Relaxed structures from a DFT study of the gas-phase protolysis IrF6 + HI → IrF5I + HF

They can include metastable forms and fragments. Learned potentials proposed many of the starting structures.

The products' complex (6 F, 1 H, 1 I and 1 Ir atoms, quartet), relaxed in ωB97X-D3(BJ):
9
pbc="F F F"
Ir -0.467 -0.562 0.208
F 0.771 -1.029 1.482
F 1.709 1.945 -0.798
F -0.82 -2.368 -0.163
F -0.152 1.306 0.634
F -1.836 -0.577 1.476
F -1.631 -0.03 -1.111
I 1.451 -0.572 -1.57
H 0.977 1.887 -0.159

An intermediate (6 F, 1 H, 1 I and 1 Ir atoms, quartet), relaxed in ωB97X-D3(BJ):
9
pbc="F F F"
Ir -0.562 0.329 0.398
F 1.285 0.163 0.9
F -0.145 1.868 -0.507
F -0.153 -0.675 -1.405
F -0.926 1.203 1.969
F -0.872 -1.331 1.109
F -2.355 0.478 -0.114
I 2.916 -1.12 -0.904
H 0.812 -0.916 -1.447

The reactants' complex (6 F, 1 H, 1 I and 1 Ir atoms, quartet), relaxed in ωB97X-D3(BJ):
9
pbc="F F F"
Ir -0.047 -0.365 -0.83
F 1.38 -1.408 -0.325
F 0.909 0.335 -2.272
F -0.699 -1.68 -1.966
F 0.628 1.012 0.393
F -1.018 -1.057 0.691
F -1.476 0.739 -1.173
I -0.301 0.56 2.618
H 0.623 1.865 2.865
